Relaxed structures: amorphous Si54Mg26Al20 oxide

A learned potential made each cell by melting and quenching, and set its density. DFT then relaxed only the atoms.

A cell of the glass (Al6Mg8O49Si16), relaxed in r2SCAN:
79
Lattice="10.1788 0 0 0 10.1788 0 0 0 10.1788" pbc="T T T"
O 1.909 4.032 0.212
O 8.835 7.659 0.286
O 3.118 9.098 0.356
O 9.137 0.334 0.52
O 4.081 1.474 0.583
Si 8.422 1.734 0.638
Al 5.727 5.752 0.612
O 4.409 4.578 0.993
O 6.951 4.581 1.122
O 2.604 6.432 1.099
Mg 5.561 2.996 1.345
Al 8.67 4.562 1.317
Si 2.836 4.872 1.301
Si 3.587 0.066 1.37
O 6.955 1.477 1.402
Al 8.938 9.014 1.362
O 9.199 2.873 1.55
O 5.587 7.005 1.781
O 7.261 9.153 2.155
O 2.309 0.472 2.284
O 4.921 9.924 2.267
O 0.185 8.873 2.352
Si 6.294 0.61 2.695
O 2.56 4.337 2.831
Si 6.523 7.791 2.778
O 9.407 4.949 2.922
O 7.879 6.942 3.112
Si 1.033 10.022 3.085
O 5.413 2.04 3.184
Mg 10.012 2.975 3.435
O 0.021 1.021 3.539
Si 8.557 5.814 4.015
O 7.066 0.432 4.14
O 5.748 7.908 4.217
O 1.706 9.37 4.444
Si 2.539 4.271 4.491
O 7.451 4.814 4.676
Al 5.058 2.122 4.894
O 1.132 3.576 4.867
Mg 4.569 6.547 4.934
Mg 8.897 0.557 4.97
O 3.749 3.329 5.13
O 2.774 5.772 5.12
O 8.777 2.583 5.312
O 9.376 6.46 5.254
Mg 6.472 9.232 5.445
O 4.904 0.514 5.765
Si 7.622 3.636 5.822
O 8.385 8.882 5.9
O 6.14 3.003 5.982
Si 1.381 9.525 6.014
O 0.4 0.577 6.292
Mg 0.394 2.531 6.338
Si 9.303 7.647 6.375
O 0.734 8.066 6.507
O 5.029 5.983 6.744
O 2.776 9.529 6.831
Mg 2.09 6.381 7.141
O 5.276 8.519 7.127
Si 4.319 9.895 7.05
Mg 4.595 4.061 7.151
O 8.098 4.272 7.207
O 2.647 4.595 7.799
O 8.937 7.01 7.832
Si 4.957 7.044 7.968
O 0.378 3.4 8.17
O 4.57 0.465 8.426
O 3.403 7.259 8.425
Al 8.901 3.829 8.643
O 2.527 2.099 8.673
O 4.967 3.08 8.826
Si 1.886 3.6 8.812
Si 4.07 1.822 9.15
O 5.804 6.535 9.217
O 0.969 7.045 9.165
Si 9.554 6.809 9.342
O 8.153 2.506 9.439
O 9.216 5.197 9.822
Al 2.5 7.567 9.974

A cell of the glass (Al6Mg8O49Si16), relaxed in r2SCAN:
79
Lattice="10.1788 0 0 0 10.1788 0 0 0 10.1788" pbc="T T T"
O 3.345 3.183 0.109
O 6.022 4.782 0.071
O 8.62 4.649 0.549
Mg 4.7 9.228 0.456
Si 7.214 3.787 0.644
O 0.811 9.044 0.604
O 5.719 7.511 1.039
Al 1.796 7.663 1.006
O 6.178 0.227 1.221
Mg 9.197 8.862 1.23
O 2.353 1.149 1.614
Al 3.105 2.771 1.782
O 3.004 8.744 1.878
O 8.189 7.323 2.051
Mg 9.173 5.658 2.189
O 1.018 6.405 2.178
O 7.119 3.545 2.271
O 4.659 2.641 2.426
Si 6.605 7.448 2.444
O 8.516 0.069 2.602
O 2.214 4.001 2.611
Si 6.811 0.13 2.68
Si 2.382 10.064 2.657
Si 5.972 2.872 3.245
Si 1.492 5.24 3.266
O 6.17 6.184 3.305
O 6.39 8.848 3.285
O 0.845 9.963 3.288
O 6.523 1.369 3.732
Si 9.638 0.484 3.775
O 9.691 2.101 3.797
O 10.149 4.688 3.787
O 3.402 0.193 3.91
O 5.727 3.725 4.609
O 2.244 5.815 4.57
Si 9.801 3.379 4.813
Al 5.799 5.494 4.836
O 2.575 8.317 5.127
O 9.143 10.075 5.181
Si 3.128 9.814 5.434
O 8.355 3.7 5.479
O 4.558 6.519 5.623
Si 2.954 6.83 5.614
O 0.709 3.067 5.932
O 2.182 0.671 6.143
O 7.028 5.906 6.066
Mg 6.263 2.058 6.413
O 4.389 9.583 6.495
Si 7.723 4.574 6.763
Si 8.84 10.11 6.805
Al 1.109 1.716 6.972
O 7.489 0.735 7.131
Mg 5.943 7.366 7.12
O 2.437 6.756 7.154
O 8.706 8.526 7.257
O 6.483 3.74 7.362
O 10.067 0.628 7.576
O 4.871 1.633 7.832
O 8.905 4.826 7.786
Si 4.492 0.068 8.05
O 3.162 4.579 8.289
Si 3.14 6.222 8.517
O 4.717 6.636 8.539
O 1.742 2.181 8.555
O 7.175 7.047 8.719
Si 8.535 7.963 8.792
O 5.695 9.419 8.764
Mg 5.26 3.286 8.926
O 3.329 9.953 9.148
Si 2.209 3.593 9.209
Al 9.608 5.201 9.299
Mg 7.079 0.56 9.384
O 9.648 6.959 9.422
O 0.924 4.412 9.667
O 8.344 9.259 9.739
Mg 1.648 0.403 9.818
Al 5.939 6.47 9.811
O 7.004 2.487 9.921
O 2.556 6.777 9.896

A cell of the glass (Al6Mg8O51Si17), relaxed in r2SCAN:
82
Lattice="10.3193 0 0 0 10.3193 0 0 0 10.3193" pbc="T T T"
O 2.866 6.197 0.033
Mg 0.797 5.987 0.207
Mg 2.317 0.483 0.407
O 5.818 5.581 0.393
O 9.225 9.025 0.53
O 6.713 9.55 0.557
Si 5.268 2.584 0.696
O 1.453 4.176 0.785
O 1.448 9.079 1.051
O 4.082 3.498 1.188
Al 3.083 4.894 1.232
O 5.147 1.101 1.399
O 6.666 3.23 1.357
O 9.555 2.804 1.521
Si 0.82 3.009 1.742
O 1.591 1.577 1.784
Al 6.582 5.062 1.832
Si 6.291 0.023 1.873
O 8.227 5.496 1.852
O 0.251 6.571 1.997
Al 8.041 2.495 2.254
O 7.573 0.788 2.581
Mg 0.491 8.381 2.663
O 3.217 5.554 2.879
Si 9.266 6.13 2.892
O 5.604 9.358 2.937
O 1.107 3.597 3.23
O 5.827 5.59 3.289
O 8.865 7.603 3.575
Mg 1.397 1.105 3.801
O 7.833 3.133 3.893
Si 4.411 5.977 3.935
O 9.498 5.161 4.136
O 1.004 9.449 4.237
O 10.007 1.8 4.417
Al 10.106 3.564 4.442
O 4.406 7.576 4.386
Mg 8.535 0.617 4.519
O 5.386 2.388 4.518
Mg 2.521 4.042 4.476
Si 5.24 8.963 4.469
O 2.852 2.03 4.683
Si 6.854 2.745 5.116
O 4.428 10.235 5.124
O 4.017 5.065 5.224
Al 8.157 7.877 5.172
Si 4.229 1.527 5.285
O 6.635 8.827 5.307
O 9.115 9.361 5.616
O 0.953 4.051 5.783
Si 0.449 9.321 5.774
O 7.362 1.417 5.87
O 6.667 4.063 6.105
O 7.959 6.507 6.205
O 0.619 7.826 6.472
O 1.099 0.155 6.67
Mg 4.738 4.239 6.826
O 4.343 2.159 6.852
Si 7.723 5.101 6.905
O 9.038 4.173 7.081
Mg 6.995 10.161 7.088
Si 0.347 4.088 7.278
Si 1.101 7.108 7.823
O 2.681 7.259 7.943
O 5.338 0.053 7.996
Al 1.328 1.131 8.09
O 0.763 2.776 8.083
O 0.681 5.53 8.064
Si 4.522 1.333 8.335
O 3.792 4.837 8.303
O 6.894 5.282 8.285
O 8.128 9.634 8.519
O 2.985 1.109 8.889
Si 3.625 6.295 8.878
O 5.037 7.12 8.863
O 0.469 7.714 9.241
O 0.699 0.157 9.414
O 5.28 2.346 9.404
Si 6.348 6.345 9.415
O 7.56 7.351 9.725
Si 7.86 8.938 9.9
Si 0.363 9.103 10.165

A cell of the glass (Al6Mg8O49Si16), relaxed in r2SCAN:
79
Lattice="10.1788 0 0 0 10.1788 0 0 0 10.1788" pbc="T T T"
O 6.579 4.433 0.088
O 7.364 1.639 0.334
O 5.412 6.83 0.275
O 1.805 2.352 0.527
Si 6.744 6.014 0.533
O 2.596 6.479 0.649
Al 9.221 7.846 0.632
Al 3.914 7.606 0.679
O 8.315 9.456 0.677
O 4.234 3.141 1.065
O 9.989 3.11 1.744
Al 7.606 0.514 1.802
Si 1.372 2.602 2.072
O 7.088 6.034 2.116
O 3.919 8.612 2.204
O 9.581 7.568 2.272
O 6.093 0.016 2.411
Si 3.937 3.6 2.555
O 7.435 3.549 2.73
O 2.273 3.858 2.706
O 1.443 1.295 2.991
O 8.658 1.288 2.996
Si 8.899 2.93 3.004
O 4.99 4.751 2.981
Si 6.606 4.905 3.139
Si 5.125 9.18 3.173
Mg 2.43 9.732 3.266
O 4.09 2.485 3.767
Si 9.965 7.74 3.832
O 5.984 8.023 3.911
O 0.771 9.054 3.935
O 9.737 3.477 4.24
Mg 10.102 0.589 4.282
O 4.182 9.935 4.336
O 0.435 6.457 4.49
O 7.013 5.286 4.624
O 8.566 8.294 4.632
Mg 1.117 4.74 4.76
Si 7.035 8.331 5.156
Si 3.651 2.821 5.285
O 3.293 4.365 5.529
O 6.579 9.766 5.737
Al 4.963 0.167 5.894
O 7.369 2.775 5.933
O 9.807 1.306 6.027
O 2.439 1.981 5.984
O 4.911 2.104 6.182
Mg 9.179 3.275 6.155
Si 7.014 5.601 6.201
O 6.706 7.19 6.305
O 0.829 3.979 6.642
Si 6.166 3.037 6.86
O 5.721 4.68 6.87
O 8.367 5.186 6.923
Si 1.762 2.827 7.246
O 4.091 9.664 7.245
O 0.95 9.51 7.273
Si 0.004 0.571 7.41
Mg 3.519 5.155 7.352
Mg 2.373 8.516 7.903
O 0.866 1.852 8.206
O 2.405 6.549 8.182
O 8.882 0.396 8.327
O 2.944 3.423 8.282
O 6.24 2.61 8.418
Mg 9.106 5.44 8.694
Si 4.55 9.88 8.83
O 6.121 9.667 8.977
O 8.666 3.482 9.115
O 4.042 1.106 9.341
Al 7.641 0.103 9.405
O 0.672 5.008 9.528
O 3.617 8.743 9.535
Si 7.218 3.074 9.647
Si 1.539 6.371 9.613
O 0.42 7.583 9.713
Mg 0.235 3.116 9.787
Al 3.353 2.543 9.861
O 8.092 6.633 10.004

A cell of the glass (Al6Mg8O51Si17), relaxed in r2SCAN:
82
Lattice="10.3193 0 0 0 10.3193 0 0 0 10.3193" pbc="T T T"
O 6.395 6.893 0.064
O 9.245 2.515 0.288
Al 1.99 4.734 0.333
Al 4.187 9.791 0.57
O 2.975 0.831 0.795
O 1.441 3.008 0.765
O 3.316 8.297 0.834
O 6.176 4.462 1.032
Si 6.074 6.004 1.426
O 7.194 9.354 1.464
O 2.262 5.797 1.703
O 6.796 1.669 1.771
Al 10.069 2.956 1.809
Mg 8.299 7.92 1.772
Al 7.089 3.322 1.956
Si 3.206 7.172 1.978
O 4.717 6.52 2.122
Si 6.457 0.177 2.279
O 4.838 10.236 2.251
O 8.74 3.988 2.374
O 7.299 6.356 2.504
Mg 3.538 1.325 2.753
O 9.849 1.468 3.066
O 0.955 3.466 3.239
O 9.302 8.886 3.233
O 2.484 7.675 3.323
Mg 1.387 5.607 3.563
O 4.285 2.802 3.658
O 6.705 3.882 3.66
Al 8.135 5.145 3.658
O 7.048 0.16 3.843
Al 8.815 0.208 3.818
O 9.6 6.261 3.783
O 1.947 0.859 3.865
Si 0.834 2.037 4.026
Si 5.385 3.484 4.542
Si 9.331 7.765 4.469
Mg 1.918 9.159 4.534
O 4.92 4.959 5.189
O 0.343 8.111 5.244
O 7.927 7.944 5.254
O 2.235 5.596 5.375
O 0.348 2.269 5.546
O 7.818 5.253 5.522
O 8.919 0.391 5.605
O 5.827 2.538 5.817
Mg 7.013 9.752 5.803
Mg 6.374 6.834 5.862
Si 3.611 5.268 6.14
O 2.723 8.471 6.175
O 5.455 8.582 6.198
Mg 1.366 7.021 6.379
Si 10.117 1.078 6.554
O 0.924 0.05 6.901
O 4.185 6.535 7.012
Si 4.091 8.235 7.011
O 3.325 3.994 7.081
Si 8.06 4.997 7.099
Si 6.307 2.457 7.355
O 7.521 3.542 7.548
O 6.688 0.851 7.608
O 9.537 5.394 7.642
O 7.084 6.193 7.794
O 9.55 1.806 7.91
Mg 1.817 9.199 8.064
O 0.824 7.405 8.211
O 5.188 2.853 8.443
O 3.738 8.897 8.424
Si 3.666 3.402 8.547
O 7.027 8.689 8.515
O 2.653 2.15 8.841
Si 10.168 6.316 8.882
Si 6.809 10.24 9.036
Si 7.297 7.207 9.092
Si 9.472 1.394 9.487
O 8.278 0.311 9.599
O 8.852 7.049 9.622
O 3.398 4.489 9.687
O 0.653 0.738 9.847
O 5.499 0.081 9.896
O 0.554 5.369 9.936
Si 1.944 1.679 10.216

A cell of the glass (Al6Mg8O49Si16), relaxed in r2SCAN:
79
Lattice="10.1788 0 0 0 10.1788 0 0 0 10.1788" pbc="T T T"
Si 5.964 2.831 0.036
O 5.503 6.378 0.192
O 9.107 9.723 0.199
O 1.268 8.357 0.33
Si 2.012 9.755 0.399
Mg 8.453 5.19 0.526
O 5.597 1.396 0.648
Si 6.369 7.624 0.746
O 3.595 9.746 0.691
Al 9.772 7.886 0.754
O 7.149 3.522 0.94
O 7.898 7.116 0.877
O 3.154 5.527 1.077
O 10.177 6.249 1.326
Si 9.705 0.166 1.574
O 1.172 0.459 1.594
O 8.957 1.467 1.986
Mg 5.127 0.083 2.121
O 3.07 3.111 2.108
O 5.776 8.208 2.139
Al 8.11 2.888 2.36
O 9.081 4.334 2.415
Si 2.929 4.63 2.426
O 9.6 8.922 2.372
Si 0.014 5.475 2.731
Mg 2.242 1.598 2.823
O 1.455 4.893 3.101
O 3.952 0.84 3.433
O 3.931 5.236 3.58
O 6.613 9.955 3.791
Al 6.236 8.24 3.889
O 7.678 2.535 4.023
O 9.733 6.335 4.054
Mg 9.365 8.671 4.22
O 1.078 1.636 4.42
O 2.644 7.484 4.426
O 7.735 7.635 4.564
Si 3.811 6.364 4.718
O 5.148 7.234 4.83
Al 7.265 0.998 4.936
Si 4.132 1.015 5.013
Si 8.473 6.311 5.136
O 0.923 9.176 5.124
O 9.014 0.293 5.185
O 7.626 4.988 5.225
Si 0.432 0.579 5.437
Al 8.425 3.456 5.402
Si 2.415 8.625 5.55
O 3.512 2.394 5.63
O 3.439 9.836 5.614
O 5.617 1.127 5.696
Mg 1.694 3.118 5.766
O 10.02 3.701 6.027
O 3.227 5.621 6.117
O 7.701 2.245 6.465
O 9.092 6.792 6.553
O 1.111 0.809 6.885
O 2.507 7.944 7.033
Mg 4.896 2.354 7.128
Si 2.586 6.37 7.448
O 1.048 5.983 7.836
O 1.871 2.974 7.905
O 7.617 0.181 7.989
Si 7.838 1.782 8.028
Mg 0.025 3.672 8.045
Si 9.645 6.459 8.037
O 3.77 1.101 8.116
Si 2.146 1.387 8.077
O 6.386 2.46 8.62
O 3.554 5.995 8.679
O 9.07 2.337 8.809
O 9.056 5.176 8.808
O 9.251 7.785 8.904
Al 8.062 9.155 9.118
O 1.623 0.557 9.343
Mg 4.85 0.103 9.457
O 6.395 8.818 9.776
O 4.803 3.934 9.878
Si 4.217 5.451 10.058
